Relaxed crystal structures

Li2CdSiSe4 (Pmn21), relaxed in r2SCAN:
{"group": "Pmn2_1", "cell": {"a": 8.051, "b": 7.145, "c": 6.693}, "sites": [["Li", "4b", 0.2459, 0.1731, 0], ["Cd", "2a", 0, 0.3553, 0.5022], ["Si", "2a", 0, 0.6744, 1.0015], ["Se", "2a", 0, 0.3712, 0.1032], ["Se", "2a", 0, 0.6933, 0.6616], ["Se", "4b", 0.2264, 0.8317, 0.12]]}

Rb2CdSiTe4 (I-42m), relaxed in r2SCAN:
{"group": "I-42m", "cell": {"a": 8.883, "c": 7.289}, "sites": [["Rb", "4c", 0, 0.5, 0], ["Cd", "2a", 0, 0, 0], ["Si", "2b", 0, 0, 0.5], ["Te", "8i", 0.1593, 0.1593, 0.2832]]}

Li2CdSiS4 (P-421m), relaxed in r2SCAN:
{"group": "P-42_1m", "cell": {"a": 5.688, "c": 10.385}, "sites": [["Li", "2b", 0, 0, 0.5], ["Li", "2c", 0, 0.5, 0.7255], ["Cd", "2a", 0, 0, 0], ["Si", "2c", 0, 0.5, 0.2654], ["S", "4e", 0.2237, 0.7237, 0.1452], ["S", "4e", 0.2804, 0.7804, 0.6286]]}

Li2CdSiSe4 (P-421m), relaxed in r2SCAN:
{"group": "P-42_1m", "cell": {"a": 5.976, "c": 10.969}, "sites": [["Li", "2b", 0, 0, 0.5], ["Li", "2c", 0, 0.5, 0.729], ["Cd", "2a", 0, 0, 0], ["Si", "2c", 0, 0.5, 0.264], ["Se", "4e", 0.2282, 0.7282, 0.1432], ["Se", "4e", 0.2775, 0.7775, 0.6269]]}

Na2CdSiSe4 (P-421m), relaxed in r2SCAN:
{"group": "P-42_1m", "cell": {"a": 6.4, "c": 11.058}, "sites": [["Na", "2b", 0, 0, 0.5], ["Na", "2c", 0, 0.5, 0.7586], ["Cd", "2a", 0, 0, 0], ["Si", "2c", 0, 0.5, 0.2438], ["Se", "4e", 0.2109, 0.7109, 0.1226], ["Se", "4e", 0.2906, 0.7906, 0.6519]]}

Li2CdSiS4 (C2), relaxed in r2SCAN:
{"group": "C2", "cell": {"a": 8.051, "b": 31.131, "c": 5.7, "beta": 135.08}, "sites": [["Cd", "2a", 0, 0, 0], ["Cd", "2a", 0, 0.5005, 0], ["Cd", "2a", 0, 0.3234, 0], ["Li", "2a", 0, 0.167, 0], ["Li", "2a", 0, 0.668, 0], ["Li", "2a", 0, 0.8288, 0], ["Li", "2b", 0, 0.0926, 0.5], ["Li", "2b", 0, 0.7427, 0.5], ["Li", "2b", 0, 0.4088, 0.5], ["Si", "2b", 0, 0.5881, 0.5], ["Si", "2b", 0, 0.2444, 0.5], ["Si", "2b", 0, 0.9114, 0.5], ["S", "4c", 0.7246, 0.0473, 0.5011], ["S", "4c", 0.7191, 0.1224, 0.9396], ["S", "4c", 0.2171, 0.208, 0.4957], ["S", "4c", 0.2342, 0.2845, 0.9398], ["S", "4c", 0.7158, 0.3755, 0.4903], ["S", "4c", 0.7241, 0.4504, 0.9473]]}

Li2CdSiSe4 (Pna21), relaxed in r2SCAN:
{"group": "Pna2_1", "cell": {"a": 14.085, "b": 8.284, "c": 6.681}, "sites": [["Li", "4a", 0.1611, 0.004, 0], ["Li", "4a", 0.4247, 0.7446, -0.0076], ["Cd", "4a", 0.1591, 0.4925, 0.0038], ["Si", "4a", 0.411, 0.2473, -0.0003], ["Se", "4a", 0.41, 0.2574, 0.3404], ["Se", "4a", 0.5618, 0.2603, 0.8777], ["Se", "4a", 0.3389, 0.4745, 0.8804], ["Se", "4a", 0.3363, 0.0165, 0.9011]]}

Li2CdSiSe4 (Pnma), relaxed in r2SCAN:
{"group": "Pnma", "cell": {"a": 14.596, "b": 8.109, "c": 6.711}, "sites": [["Li", "8d", 0.1637, 0.5013, 0.3129], ["Cd", "4c", 0.4316, 0.75, 0.2008], ["Si", "4c", 0.4113, 0.25, 0.311], ["Se", "8d", 0.3309, 0.0273, 0.1983], ["Se", "4c", 0.0587, 0.25, 0.2866], ["Se", "4c", 0.0963, 0.75, 0.1515]]}

Li2CdSiSe4 (I-4), relaxed in r2SCAN:
{"group": "I-4", "cell": {"a": 5.929, "c": 11.067}, "sites": [["Li", "2b", 0, 0, 0.5], ["Li", "2d", 0, 0.5, 0.75], ["Cd", "2a", 0, 0, 0], ["Si", "2c", 0, 0.5, 0.25], ["Se", "8g", 0.2348, 0.2842, 0.1348]]}
